Relaxed surfaces of ScIr3B (Pm-3m)

Miller indices refer to the conventional cell with roughly a = 4.1 Å. A slab's termination, or an adsorbate's site, needn't be the most stable one. Unless it was free, the lattice is the bulk crystal's, which may come from another functional.

A (111) slab (8 B, 24 Ir and 8 Sc atoms), relaxed in RPBE:
40
Lattice="5.8891 0 0 0 10.2002 0 0 0 24.5169" pbc="T T F"
B 0 10.168 7.506
Sc 0 3.454 8.709
Sc 2.945 8.452 8.715
Ir 1.359 0.784 8.786
Ir 4.531 0.784 8.786
Ir 2.945 3.641 8.784
Ir 1.626 5.883 8.808
Ir 4.263 5.883 8.808
Ir 0 8.589 8.8
B 2.945 1.807 9.644
B 0 6.712 9.7
Ir 2.945 0.048 11.01
Ir 1.484 2.552 11.049
Ir 4.406 2.552 11.049
Ir 1.47 7.646 11.045
Ir 4.419 7.646 11.045
Sc 0 0.001 11.067
Ir 0 5.069 11.076
Sc 2.945 5.102 11.09
B 2.945 8.551 12.22
B 0 3.349 12.297
Sc 0 6.798 13.427
Ir 2.945 6.831 13.441
Ir 0 1.652 13.507
Sc 2.945 1.699 13.45
Ir 1.474 4.254 13.472
Ir 4.415 4.254 13.472
Ir 1.461 9.348 13.468
Ir 4.428 9.348 13.468
B 2.945 5.189 14.817
B 0 10.093 14.873
Ir 1.586 0.916 15.731
Ir 4.303 0.916 15.731
Ir 2.945 3.312 15.717
Ir 1.318 6.018 15.709
Ir 4.571 6.018 15.709
Ir 0 8.259 15.733
Sc 0 3.449 15.802
Sc 2.945 8.446 15.808
B 2.945 1.733 17.011

A (111) slab with N added as an adsorbate (8 B, 24 Ir, 1 N and 8 Sc atoms), relaxed in RPBE with the first 29 atoms held:
41
Lattice="5.8891 0 0 0 10.2002 0 0 0 24.5169" pbc="T T F"
B 0 10.168 6.256
Ir 1.359 0.784 7.536
Ir 4.531 0.784 7.536
Sc 0 3.454 7.459
Ir 2.945 3.641 7.534
Sc 2.945 8.452 7.465
Ir 0 8.589 7.55
Ir 1.626 5.883 7.558
Ir 4.263 5.883 7.558
B 2.945 1.807 8.394
B 0 6.712 8.45
Sc 0 0.001 9.817
Ir 2.945 0.048 9.76
Ir 1.484 2.552 9.799
Ir 4.406 2.552 9.799
Ir 0 5.069 9.826
Sc 2.945 5.102 9.84
Ir 1.47 7.646 9.795
Ir 4.419 7.646 9.795
B 0 3.349 11.047
B 2.945 8.551 10.97
Sc 2.945 1.699 12.2
Ir 1.474 4.254 12.222
Ir 4.415 4.254 12.222
Sc 0 6.798 12.177
Ir 2.945 6.831 12.191
Ir 1.461 9.348 12.218
Ir 4.428 9.348 12.218
Ir 0 1.652 12.257
B 2.979 5.183 13.555
B 5.864 10.095 13.623
Ir 1.547 0.912 14.442
Ir 2.926 3.331 14.421
Ir 1.342 6.017 14.446
Ir 4.29 0.918 14.524
Ir 4.603 6.011 14.468
Ir 0.016 8.248 14.482
Sc 2.963 8.456 14.559
Sc 0.118 3.364 14.785
B 2.997 1.7 15.942
N 1.783 2.395 16.01
